Relaxed structures from a DFT study of Zn in place of Al at the 180° domain wall on (21-30) in wurtzite AlN

They can include metastable forms and reference structures, such as a clean host or a free molecule. Learned potentials proposed many of the starting structures, and made any amorphous part.

The defect with the wall at one place (Al107N108Zn, charge -1), relaxed in r2SCAN+rVV10:
216
Lattice="9.9454 0 0 0 8.2116 0 -0.0002 2.931 27.5021" pbc="T T T"
N 2.64 0.241 0.372
N 7.612 0.241 0.373
Al 4.554 0.253 0.38
Al 9.527 0.254 0.38
N 0.152 1.985 0.712
Al 2.068 1.971 0.716
N 5.125 1.985 0.713
Al 7.04 1.971 0.717
N 2.635 5.527 1.394
Al 4.555 5.53 1.405
N 7.607 5.527 1.394
Al 9.527 5.531 1.404
N 0.165 7.28 1.707
Al 2.052 7.273 1.702
N 5.138 7.28 1.708
Al 7.024 7.273 1.702
N 2.648 2.59 2.385
Al 4.539 2.589 2.385
N 7.621 2.59 2.386
Al 9.512 2.589 2.384
N 0.163 4.342 2.722
Al 2.054 4.347 2.722
N 5.135 4.342 2.725
Al 7.026 4.347 2.723
N 2.643 7.867 3.395
Al 4.54 7.869 3.407
N 7.616 7.867 3.396
Al 9.513 7.869 3.406
N 0.157 1.415 3.735
Al 2.055 1.413 3.744
N 5.13 1.415 3.737
Al 7.028 1.413 3.745
N 2.644 4.931 4.413
Al 4.54 4.931 4.425
N 7.616 4.931 4.414
Al 9.513 4.932 4.42
N 0.157 6.691 4.746
N 5.13 6.691 4.75
Al 2.056 6.691 4.755
Al 7.029 6.692 4.756
N 2.644 1.999 5.428
Al 4.542 1.999 5.438
N 7.617 2 5.429
Al 9.515 2 5.435
N 0.158 3.759 5.759
Al 2.056 3.759 5.775
N 5.13 3.758 5.768
Al 7.027 3.759 5.777
N 2.645 7.277 6.44
N 7.617 7.278 6.442
Al 4.542 7.277 6.453
Al 9.515 7.278 6.45
N 0.158 0.824 6.776
Al 2.056 0.825 6.791
N 5.131 0.825 6.782
Al 7.029 0.826 6.794
N 2.647 4.344 7.457
Al 4.544 4.344 7.474
N 7.616 4.346 7.46
Al 9.515 4.345 7.461
N 0.159 6.103 7.787
Al 2.056 6.103 7.803
N 5.131 6.105 7.797
Al 7.027 6.106 7.805
N 2.646 1.409 8.472
Al 4.543 1.412 8.487
N 7.62 1.41 8.476
Al 9.52 1.413 8.483
N 0.158 3.174 8.789
Al 2.054 3.168 8.822
N 5.136 3.169 8.814
Al 7.032 3.169 8.827
N 2.651 6.691 9.484
Al 4.541 6.689 9.507
N 7.622 6.693 9.487
Al 9.516 6.682 9.499
N 0.163 8.43 9.809
Al 2.052 8.445 9.842
N 5.14 8.445 9.827
Al 7.03 8.449 9.847
N 2.662 3.759 10.495
Al 4.541 3.762 10.527
N 7.628 3.76 10.509
Al 9.522 3.759 10.514
N 0.153 5.511 10.816
Al 2.07 5.5 10.822
N 5.124 5.511 10.823
Al 7.046 5.507 10.826
N 2.65 9.044 11.494
Al 4.556 9.068 11.51
N 7.612 9.051 11.507
Al 9.536 9.067 11.495
N 0.188 2.553 11.737
N 5.141 2.582 11.838
Al 2.057 2.572 11.851
Al 7.054 2.578 11.864
Al 0.253 6.12 12.612
N 2.174 6.105 12.592
Al 5.229 6.125 12.609
N 7.134 6.112 12.594
Al 2.735 7.839 12.938
Al 7.727 7.836 12.945
N 4.653 7.855 12.941
N 9.638 7.863 12.929
Zn 0.221 3.179 13.649
N 2.343 3.16 13.58
Al 5.18 3.18 13.63
N 7.117 3.182 13.641
Al 2.76 4.914 13.917
Al 7.729 4.928 13.933
N 4.654 4.954 13.944
N 9.577 5.04 13.959
Al 0.261 8.449 14.619
N 2.159 8.445 14.617
Al 5.242 8.447 14.614
N 7.125 8.441 14.617
Al 2.757 1.996 14.935
N 4.657 1.979 14.978
Al 7.725 1.995 14.956
N 9.575 1.914 15.052
Al 0.262 5.515 15.625
N 2.165 5.511 15.628
Al 5.238 5.522 15.635
N 7.126 5.519 15.646
Al 2.745 7.271 15.964
N 4.643 7.277 15.98
Al 7.733 7.273 15.968
N 9.626 7.269 15.995
Al 0.261 2.57 16.649
N 2.164 2.577 16.651
Al 5.238 2.58 16.653
N 7.125 2.584 16.668
Al 2.745 4.338 16.972
N 4.644 4.341 16.992
Al 7.724 4.341 16.979
N 9.622 4.337 16.996
Al 0.263 7.865 17.664
N 2.163 7.861 17.671
Al 5.237 7.864 17.66
N 7.135 7.865 17.672
Al 2.749 9.622 17.996
N 4.646 9.619 18.017
Al 7.729 9.624 18.001
N 9.624 9.62 18.037
Al 0.264 4.928 18.672
N 2.163 4.928 18.683
Al 5.238 4.928 18.672
N 7.136 4.93 18.688
Al 2.752 6.688 19.011
N 4.65 6.688 19.025
Al 7.726 6.689 19.013
N 9.623 6.687 19.03
Al 0.268 10.209 19.703
N 2.166 10.209 19.706
Al 5.239 10.208 19.695
N 7.136 10.209 19.708
Al 2.753 3.757 20.027
N 4.651 3.757 20.04
Al 7.726 3.757 20.029
N 9.624 3.758 20.044
Al 0.267 7.276 20.71
N 2.166 7.276 20.717
Al 5.24 7.276 20.707
N 7.138 7.276 20.718
Al 2.754 9.035 21.047
Al 7.727 9.036 21.049
N 4.652 9.034 21.059
N 9.625 9.034 21.066
Al 0.268 4.344 21.725
N 2.166 4.344 21.731
Al 5.24 4.343 21.723
N 7.138 4.344 21.732
Al 2.754 6.103 22.062
N 4.652 6.102 22.07
Al 7.727 6.103 22.062
N 9.624 6.103 22.073
Al 0.267 9.622 22.747
Al 5.24 9.622 22.744
N 2.166 9.622 22.75
N 7.138 9.622 22.752
Al 2.756 3.171 23.075
N 4.652 3.171 23.085
Al 7.728 3.171 23.076
N 9.625 3.172 23.087
Al 0.268 6.69 23.757
N 2.166 6.687 23.762
Al 5.241 6.689 23.755
N 7.138 6.687 23.763
Al 2.756 8.445 24.093
N 4.653 8.447 24.104
Al 7.729 8.445 24.094
N 9.625 8.447 24.106
Al 0.269 3.756 24.777
N 2.161 3.76 24.774
Al 5.242 3.756 24.777
N 7.133 3.76 24.774
Al 2.757 5.514 25.115
N 4.647 5.512 25.114
Al 7.729 5.514 25.115
N 9.62 5.512 25.114
Al 0.271 9.041 25.799
N 2.158 9.034 25.791
Al 5.244 9.041 25.798
N 7.13 9.034 25.792
Al 2.741 10.784 26.094
N 4.661 10.787 26.105
Al 7.713 10.784 26.095
N 9.633 10.787 26.106
Al 0.256 6.131 26.783
N 2.171 6.117 26.786
Al 5.228 6.131 26.783
N 7.143 6.117 26.787
Al 2.742 7.849 27.12
Al 7.714 7.849 27.12
N 4.656 7.862 27.127
N 9.628 7.862 27.127

The defect with the wall at one place (Al107N108Zn, charge -1), relaxed in r2SCAN+rVV10:
216
Lattice="9.9454 0 0 0 8.2116 0 -0.0002 2.931 27.5021" pbc="T T T"
N 2.64 0.241 0.372
N 7.612 0.241 0.373
Al 4.554 0.253 0.38
Al 9.527 0.254 0.38
N 0.152 1.985 0.712
Al 2.067 1.971 0.717
N 5.125 1.985 0.713
Al 7.04 1.971 0.717
N 2.635 5.527 1.393
Al 4.555 5.53 1.405
N 7.607 5.527 1.393
Al 9.527 5.531 1.404
N 0.165 7.28 1.707
Al 2.051 7.273 1.702
N 5.137 7.28 1.708
Al 7.024 7.273 1.702
N 2.648 2.59 2.385
Al 4.538 2.589 2.385
N 7.62 2.59 2.386
Al 9.511 2.589 2.384
N 0.162 4.343 2.722
Al 2.053 4.347 2.721
N 5.134 4.342 2.725
Al 7.026 4.347 2.722
N 2.643 7.867 3.395
Al 4.539 7.869 3.407
N 7.615 7.867 3.395
Al 9.512 7.87 3.406
N 0.157 1.415 3.735
Al 2.054 1.413 3.744
N 5.129 1.415 3.737
Al 7.027 1.413 3.744
N 2.643 4.932 4.412
Al 4.539 4.932 4.424
N 7.615 4.932 4.412
Al 9.512 4.933 4.419
N 0.156 6.692 4.747
Al 2.055 6.692 4.756
N 5.129 6.692 4.75
Al 7.028 6.693 4.756
N 2.643 2 5.428
Al 4.541 2 5.438
N 7.615 2 5.429
Al 9.514 2 5.435
N 0.157 3.759 5.756
Al 2.054 3.76 5.773
N 5.129 3.759 5.766
Al 7.026 3.76 5.774
N 2.643 7.279 6.441
N 7.615 7.279 6.441
Al 4.54 7.279 6.453
Al 9.514 7.279 6.451
N 0.157 0.826 6.777
Al 2.054 0.826 6.793
N 5.13 0.826 6.783
Al 7.028 0.827 6.794
N 2.646 4.345 7.454
Al 4.541 4.344 7.47
N 7.614 4.347 7.455
Al 9.512 4.346 7.457
N 0.157 6.101 7.787
Al 2.055 6.103 7.806
N 5.129 6.105 7.796
Al 7.026 6.106 7.806
N 2.644 1.413 8.475
Al 4.543 1.413 8.49
N 7.618 1.413 8.477
Al 9.519 1.413 8.487
N 0.157 3.179 8.786
Al 2.052 3.175 8.821
N 5.134 3.173 8.811
Al 7.03 3.174 8.824
N 2.644 6.687 9.487
Al 4.54 6.692 9.501
N 7.615 6.689 9.486
Al 9.515 6.683 9.493
N 0.157 8.432 9.812
Al 2.051 8.445 9.838
N 5.134 8.448 9.83
Al 7.03 8.449 9.841
N 2.657 3.766 10.494
Al 4.541 3.757 10.522
N 7.623 3.765 10.504
Al 9.521 3.754 10.508
N 0.161 5.518 10.841
N 5.134 5.516 10.843
Al 2.052 5.511 10.861
Al 7.024 5.516 10.856
N 2.66 9.028 11.515
Al 4.539 9.048 11.539
N 7.625 9.036 11.526
Al 9.52 9.045 11.525
N 0.182 2.543 11.726
Al 2.055 2.575 11.841
N 5.137 2.577 11.831
Al 7.055 2.581 11.854
N 2.645 6.123 12.519
Al 4.559 6.138 12.526
N 7.595 6.122 12.512
Al 9.521 6.141 12.528
N 0.155 7.873 12.856
Al 2.065 7.855 12.856
N 5.125 7.871 12.864
Al 7.04 7.852 12.862
Zn 0.222 3.175 13.635
N 2.333 3.153 13.575
Al 5.186 3.184 13.622
N 7.116 3.175 13.634
Al 2.741 4.892 13.948
N 4.67 4.939 13.96
Al 7.724 4.905 13.964
N 9.6 5.019 13.982
N 2.175 8.448 14.639
N 7.136 8.444 14.644
Al 0.247 8.452 14.654
Al 5.225 8.455 14.651
Al 2.759 1.99 14.929
N 4.654 1.985 14.975
Al 7.729 1.986 14.952
N 9.575 1.918 15.051
Al 0.27 5.514 15.626
N 2.166 5.513 15.635
Al 5.243 5.52 15.628
N 7.126 5.52 15.649
Al 2.75 7.271 15.96
N 4.642 7.271 15.984
Al 7.737 7.272 15.964
N 9.625 7.263 16
Al 0.263 2.573 16.648
N 2.166 2.579 16.649
Al 5.24 2.584 16.652
N 7.127 2.586 16.666
Al 2.75 4.336 16.977
N 4.647 4.343 16.994
Al 7.728 4.34 16.983
N 9.625 4.338 17
Al 0.267 7.864 17.669
N 2.165 7.859 17.672
Al 5.241 7.862 17.663
N 7.138 7.862 17.673
Al 2.75 9.621 17.993
N 4.649 9.618 18.014
Al 7.731 9.623 17.998
N 9.627 9.619 18.035
Al 0.267 4.927 18.675
N 2.166 4.928 18.686
Al 5.241 4.928 18.674
N 7.138 4.93 18.689
Al 2.754 6.688 19.013
N 4.652 6.687 19.027
Al 7.728 6.689 19.014
N 9.625 6.686 19.033
Al 0.27 10.208 19.702
N 2.168 10.208 19.704
Al 5.241 10.207 19.693
N 7.138 10.208 19.706
Al 2.755 3.756 20.028
N 4.653 3.756 20.04
Al 7.728 3.756 20.03
N 9.626 3.757 20.046
Al 0.269 7.275 20.712
N 2.167 7.275 20.718
Al 5.242 7.275 20.709
N 7.139 7.276 20.719
Al 2.756 9.035 21.047
Al 7.729 9.035 21.049
N 4.653 9.034 21.059
N 9.626 9.034 21.065
Al 0.269 4.343 21.726
N 2.167 4.343 21.732
Al 5.242 4.342 21.724
N 7.139 4.343 21.733
Al 2.756 6.102 22.063
N 4.653 6.101 22.071
Al 7.728 6.102 22.063
N 9.626 6.102 22.074
Al 0.268 9.622 22.747
Al 5.241 9.621 22.744
N 2.168 9.622 22.75
N 7.139 9.622 22.751
Al 2.757 3.171 23.076
N 4.653 3.171 23.085
Al 7.729 3.171 23.076
N 9.626 3.171 23.087
Al 0.269 6.689 23.758
N 2.167 6.686 23.763
Al 5.242 6.689 23.756
N 7.139 6.687 23.763
Al 2.757 8.445 24.093
N 4.653 8.447 24.104
Al 7.729 8.445 24.093
N 9.626 8.447 24.106
Al 0.27 3.756 24.778
N 2.162 3.76 24.774
Al 5.242 3.755 24.777
N 7.134 3.76 24.774
Al 2.758 5.513 25.115
N 4.648 5.512 25.114
Al 7.73 5.513 25.116
N 9.621 5.512 25.115
Al 0.272 9.041 25.799
N 2.159 9.034 25.791
Al 5.244 9.041 25.798
N 7.131 9.034 25.791
Al 2.741 10.784 26.095
N 4.661 10.787 26.105
Al 7.714 10.784 26.095
N 9.634 10.787 26.106
Al 0.256 6.132 26.783
N 2.171 6.117 26.787
Al 5.228 6.131 26.783
N 7.143 6.117 26.787
Al 2.742 7.849 27.12
Al 7.714 7.849 27.12
N 4.656 7.862 27.127
N 9.628 7.862 27.126

The defect with the wall at one place (Al107N108Zn, charge -1), relaxed in r2SCAN+rVV10:
216
Lattice="9.9454 0 0 0 8.2116 0 -0.0002 2.931 27.5021" pbc="T T T"
N 2.644 0.241 0.375
N 7.617 0.241 0.375
Al 4.559 0.253 0.382
Al 9.531 0.253 0.382
N 0.157 1.985 0.714
Al 2.072 1.971 0.718
N 5.129 1.985 0.714
Al 7.045 1.971 0.718
N 2.64 5.527 1.395
Al 4.559 5.53 1.406
N 7.612 5.527 1.395
Al 9.532 5.531 1.406
N 0.17 7.28 1.709
Al 2.056 7.273 1.704
N 5.142 7.28 1.71
Al 7.029 7.273 1.704
N 2.653 2.59 2.387
Al 4.543 2.589 2.386
N 7.625 2.59 2.387
Al 9.516 2.589 2.385
N 0.166 4.342 2.724
Al 2.058 4.347 2.723
N 5.139 4.342 2.726
Al 7.03 4.347 2.724
N 2.647 7.867 3.398
Al 4.544 7.869 3.409
N 7.62 7.867 3.398
Al 9.516 7.869 3.408
N 0.161 1.415 3.736
Al 2.059 1.413 3.745
N 5.134 1.415 3.738
Al 7.032 1.413 3.746
N 2.648 4.932 4.414
Al 4.544 4.931 4.425
N 7.62 4.931 4.414
Al 9.516 4.932 4.421
N 0.161 6.692 4.749
Al 2.06 6.692 4.758
N 5.134 6.691 4.752
Al 7.033 6.692 4.758
N 2.648 2 5.43
Al 4.545 2 5.439
N 7.62 2 5.43
Al 9.518 2 5.436
N 0.161 3.759 5.76
Al 2.059 3.76 5.776
N 5.134 3.758 5.767
Al 7.031 3.759 5.777
N 2.648 7.279 6.443
N 7.62 7.278 6.444
Al 4.545 7.278 6.455
Al 9.518 7.279 6.453
N 0.162 0.826 6.778
Al 2.059 0.827 6.793
N 5.134 0.826 6.782
Al 7.032 0.826 6.794
N 2.65 4.346 7.457
Al 4.546 4.345 7.47
N 7.619 4.345 7.458
Al 9.517 4.346 7.461
N 0.162 6.102 7.791
Al 2.059 6.104 7.808
N 5.134 6.104 7.799
Al 7.032 6.104 7.81
N 2.648 1.414 8.475
Al 4.547 1.413 8.488
N 7.623 1.411 8.475
Al 9.523 1.413 8.486
N 0.16 3.176 8.79
Al 2.056 3.175 8.825
N 5.139 3.171 8.809
Al 7.037 3.171 8.829
N 2.651 6.692 9.49
Al 4.548 6.69 9.506
N 7.621 6.687 9.493
Al 9.521 6.683 9.5
N 0.161 8.435 9.812
N 5.139 8.449 9.826
Al 7.035 8.449 9.84
Al 2.055 8.451 9.839
N 2.661 3.766 10.497
Al 4.549 3.76 10.513
N 7.62 3.753 10.511
Al 9.524 3.752 10.511
N 0.162 5.517 10.844
Al 2.058 5.514 10.854
N 5.14 5.519 10.851
Al 7.037 5.51 10.86
N 2.664 9.032 11.52
Al 4.547 9.035 11.534
N 7.625 9.034 11.521
Al 9.522 9.044 11.524
N 0.21 2.545 11.742
N 5.129 2.577 11.844
Al 2.059 2.583 11.864
Al 7.027 2.578 11.888
N 2.663 6.11 12.534
N 7.626 6.099 12.547
Al 4.543 6.116 12.557
Al 9.518 6.113 12.561
N 0.148 7.869 12.849
Al 2.063 7.854 12.849
N 5.131 7.861 12.858
Al 7.053 7.852 12.86
N 2.667 3.194 13.529
Al 4.597 3.199 13.543
Zn 9.569 3.196 13.524
N 7.455 3.153 13.576
Al 2.064 4.923 13.874
Al 7.045 4.904 13.885
N 0.189 5.036 13.9
N 5.116 4.952 13.89
Al 0.247 8.448 14.647
N 2.171 8.445 14.632
N 7.139 8.437 14.644
Al 5.233 8.466 14.64
Al 2.729 1.978 14.961
N 4.645 1.978 14.984
Al 7.735 1.97 14.97
N 9.604 1.907 15.065
Al 0.268 5.526 15.667
N 2.198 5.522 15.674
Al 5.222 5.531 15.664
N 7.141 5.523 15.67
Al 2.76 7.272 15.959
N 4.646 7.283 15.981
Al 7.738 7.266 15.963
N 9.621 7.263 15.999
Al 5.247 2.583 16.64
Al 0.266 2.573 16.651
N 2.164 2.587 16.657
N 7.131 2.584 16.666
Al 2.762 4.34 16.983
N 4.652 4.338 17
Al 7.733 4.337 16.976
N 9.625 4.335 17.004
Al 0.271 7.869 17.669
N 2.169 7.866 17.672
Al 5.247 7.868 17.664
N 7.142 7.864 17.674
Al 2.756 9.624 17.999
N 4.654 9.624 18.014
Al 7.734 9.623 18.002
N 9.629 9.621 18.04
Al 0.272 4.926 18.681
N 2.17 4.928 18.692
Al 5.249 4.927 18.679
N 7.145 4.928 18.69
Al 2.757 6.689 19.011
N 4.657 6.688 19.024
Al 7.733 6.688 19.013
N 9.631 6.687 19.032
Al 0.274 10.209 19.706
N 2.173 10.21 19.708
Al 5.246 10.209 19.694
N 7.142 10.208 19.709
Al 2.76 3.757 20.033
N 4.658 3.757 20.043
Al 7.733 3.756 20.032
N 9.63 3.757 20.049
Al 0.274 7.276 20.712
N 2.172 7.276 20.719
Al 5.247 7.275 20.708
N 7.144 7.275 20.719
Al 2.761 9.035 21.049
Al 7.733 9.035 21.05
N 4.658 9.034 21.059
N 9.631 9.033 21.068
Al 0.274 4.344 21.729
N 2.172 4.344 21.736
Al 5.247 4.342 21.726
N 7.144 4.343 21.735
Al 2.76 6.103 22.064
N 4.658 6.102 22.072
Al 7.733 6.102 22.064
N 9.631 6.102 22.075
Al 0.273 9.621 22.75
Al 5.246 9.621 22.745
N 2.172 9.622 22.752
N 7.144 9.622 22.753
Al 2.762 3.171 23.078
N 4.658 3.171 23.087
Al 7.734 3.17 23.078
N 9.631 3.171 23.09
Al 0.274 6.689 23.759
N 2.171 6.687 23.764
Al 5.246 6.689 23.757
N 7.144 6.687 23.764
Al 2.762 8.445 24.095
N 4.658 8.447 24.105
Al 7.734 8.445 24.095
N 9.631 8.447 24.108
Al 0.275 3.756 24.78
N 2.166 3.76 24.777
Al 5.247 3.755 24.779
N 7.139 3.76 24.776
Al 2.762 5.514 25.117
N 4.653 5.512 25.115
Al 7.735 5.513 25.117
N 9.625 5.512 25.116
Al 0.276 9.041 25.801
N 2.163 9.034 25.793
Al 5.249 9.041 25.799
N 7.135 9.034 25.793
Al 2.746 10.783 26.097
N 4.666 10.787 26.107
Al 7.718 10.784 26.097
N 9.638 10.787 26.108
Al 0.26 6.131 26.785
N 2.176 6.117 26.788
Al 5.233 6.131 26.784
N 7.148 6.117 26.788
Al 2.747 7.849 27.122
Al 7.719 7.849 27.122
N 4.661 7.862 27.128
N 9.633 7.862 27.128

The defect with the wall at one place (Al107N108Zn, charge -1), relaxed in r2SCAN+rVV10:
216
Lattice="9.9454 0 0 0 8.2116 0 -0.0002 2.931 27.5021" pbc="T T T"
N 2.644 0.241 0.375
N 7.617 0.241 0.374
Al 4.559 0.253 0.382
Al 9.531 0.254 0.382
N 0.157 1.985 0.714
Al 2.072 1.971 0.719
N 5.13 1.985 0.715
Al 7.045 1.971 0.718
N 2.639 5.527 1.396
Al 4.559 5.53 1.407
N 7.611 5.527 1.395
Al 9.532 5.531 1.406
N 0.169 7.28 1.709
Al 2.056 7.273 1.704
N 5.142 7.28 1.71
Al 7.029 7.273 1.703
N 2.652 2.59 2.387
Al 4.543 2.588 2.387
N 7.625 2.59 2.387
Al 9.516 2.589 2.385
N 0.166 4.342 2.724
Al 2.058 4.347 2.724
N 5.139 4.342 2.727
Al 7.03 4.347 2.724
N 2.647 7.866 3.398
Al 4.543 7.869 3.409
N 7.619 7.866 3.397
Al 9.516 7.869 3.408
N 0.161 1.415 3.736
Al 2.058 1.413 3.746
N 5.134 1.415 3.738
Al 7.031 1.413 3.745
N 2.647 4.931 4.415
Al 4.543 4.931 4.425
N 7.619 4.931 4.414
Al 9.516 4.932 4.422
N 0.16 6.691 4.749
Al 2.059 6.692 4.758
N 5.133 6.691 4.751
Al 7.032 6.692 4.757
N 2.647 1.999 5.431
Al 4.544 1.999 5.439
N 7.619 1.999 5.429
Al 9.518 1.999 5.437
N 0.161 3.758 5.76
Al 2.058 3.759 5.777
N 5.133 3.758 5.768
Al 7.03 3.759 5.775
N 2.647 7.278 6.443
N 7.619 7.278 6.443
Al 4.544 7.277 6.455
Al 9.517 7.278 6.452
N 0.161 0.825 6.779
Al 2.058 0.826 6.795
N 5.133 0.825 6.784
Al 7.032 0.826 6.794
N 2.648 4.344 7.458
Al 4.544 4.343 7.471
N 7.618 4.345 7.456
Al 9.516 4.345 7.461
N 0.161 6.101 7.789
Al 2.058 6.103 7.808
N 5.133 6.103 7.797
Al 7.03 6.103 7.807
N 2.647 1.412 8.478
Al 4.545 1.412 8.489
N 7.621 1.411 8.474
Al 9.521 1.412 8.487
N 0.159 3.176 8.792
Al 2.054 3.173 8.828
N 5.137 3.17 8.812
Al 7.035 3.171 8.826
N 2.649 6.689 9.488
Al 4.545 6.688 9.503
N 7.619 6.687 9.488
Al 9.518 6.682 9.497
N 0.16 8.433 9.813
Al 2.055 8.448 9.844
N 5.137 8.446 9.827
Al 7.035 8.448 9.841
Al 9.524 3.75 10.516
N 2.658 3.765 10.502
Al 4.547 3.758 10.518
N 7.619 3.757 10.506
N 0.16 5.519 10.841
N 5.139 5.519 10.848
Al 2.056 5.516 10.854
Al 7.036 5.515 10.855
N 2.659 9.023 11.524
Al 4.546 9.034 11.53
N 7.618 9.032 11.521
Al 9.523 9.046 11.52
N 0.205 2.546 11.751
Al 2.054 2.578 11.864
N 5.12 2.578 11.854
Al 7.024 2.581 11.872
N 2.659 6.109 12.534
N 7.621 6.108 12.539
Al 4.542 6.106 12.553
Al 9.52 6.106 12.556
N 0.16 7.873 12.871
Al 2.049 7.858 12.888
N 5.145 7.862 12.882
Al 7.036 7.862 12.889
N 2.663 3.166 13.562
Al 4.555 3.176 13.573
N 7.492 3.164 13.559
Zn 9.503 3.168 13.567
Al 2.057 4.919 13.868
N 5.108 4.938 13.884
Al 7.041 4.912 13.867
N 0.182 5.024 13.893
N 2.653 8.453 14.555
Al 4.558 8.475 14.556
N 7.608 8.454 14.566
Al 9.532 8.472 14.561
Al 2.057 1.978 14.894
N 5.113 1.988 14.918
Al 7.039 1.984 14.889
N 0.187 1.917 14.987
Al 0.265 5.533 15.655
N 2.191 5.516 15.669
Al 5.224 5.531 15.655
N 7.136 5.514 15.658
Al 2.746 7.249 15.99
Al 7.718 7.242 15.992
N 4.663 7.265 16.002
N 9.622 7.253 16.014
Al 0.269 2.584 16.689
N 2.199 2.598 16.692
Al 5.224 2.592 16.682
N 7.144 2.587 16.684
Al 2.769 4.339 16.982
N 4.655 4.346 17.001
Al 7.74 4.332 16.967
N 9.625 4.34 17
Al 0.273 7.871 17.658
N 2.166 7.87 17.674
Al 5.25 7.866 17.661
N 7.138 7.866 17.677
Al 2.763 9.626 18
N 4.654 9.616 18.023
Al 7.736 9.624 17.997
N 9.624 9.619 18.037
Al 0.275 4.934 18.679
N 2.172 4.935 18.692
Al 5.252 4.934 18.68
N 7.148 4.931 18.684
Al 2.759 6.692 19.017
N 4.658 6.692 19.029
Al 7.736 6.689 19.016
N 9.633 6.693 19.031
Al 0.276 10.209 19.707
N 2.173 10.209 19.712
Al 5.249 10.208 19.701
N 7.144 10.208 19.709
Al 2.76 3.759 20.03
N 4.66 3.758 20.041
Al 7.734 3.758 20.028
N 9.632 3.759 20.045
Al 0.275 7.278 20.712
N 2.173 7.279 20.721
Al 5.248 7.277 20.71
N 7.146 7.277 20.72
Al 2.762 9.037 21.052
N 4.659 9.036 21.063
Al 7.734 9.037 21.051
N 9.632 9.035 21.068
Al 0.275 4.345 21.727
N 2.173 4.345 21.735
Al 5.248 4.344 21.726
N 7.145 4.344 21.733
Al 2.761 6.104 22.065
N 4.659 6.103 22.073
Al 7.734 6.103 22.064
N 9.632 6.103 22.074
Al 5.247 9.623 22.748
Al 0.274 9.623 22.75
N 2.173 9.623 22.755
N 7.145 9.623 22.753
Al 2.762 3.172 23.078
N 4.659 3.172 23.087
Al 7.735 3.172 23.077
N 9.631 3.173 23.088
Al 0.274 6.69 23.759
N 2.172 6.688 23.765
Al 5.247 6.69 23.758
N 7.145 6.687 23.764
Al 2.762 8.445 24.096
N 4.659 8.447 24.106
Al 7.735 8.445 24.096
N 9.631 8.447 24.108
Al 0.275 3.756 24.78
N 2.167 3.761 24.777
Al 5.248 3.756 24.779
N 7.139 3.761 24.776
Al 2.763 5.514 25.117
N 4.653 5.513 25.116
Al 7.735 5.514 25.117
N 9.626 5.513 25.116
Al 0.277 9.042 25.801
N 2.163 9.035 25.794
Al 5.249 9.041 25.8
N 7.136 9.035 25.793
Al 2.746 10.784 26.097
N 4.666 10.788 26.107
Al 7.719 10.784 26.096
N 9.639 10.788 26.107
Al 0.261 6.132 26.785
N 2.176 6.118 26.789
Al 5.233 6.132 26.785
N 7.148 6.117 26.788
Al 2.747 7.849 27.122
Al 7.719 7.849 27.122
N 4.661 7.862 27.129
N 9.633 7.862 27.128
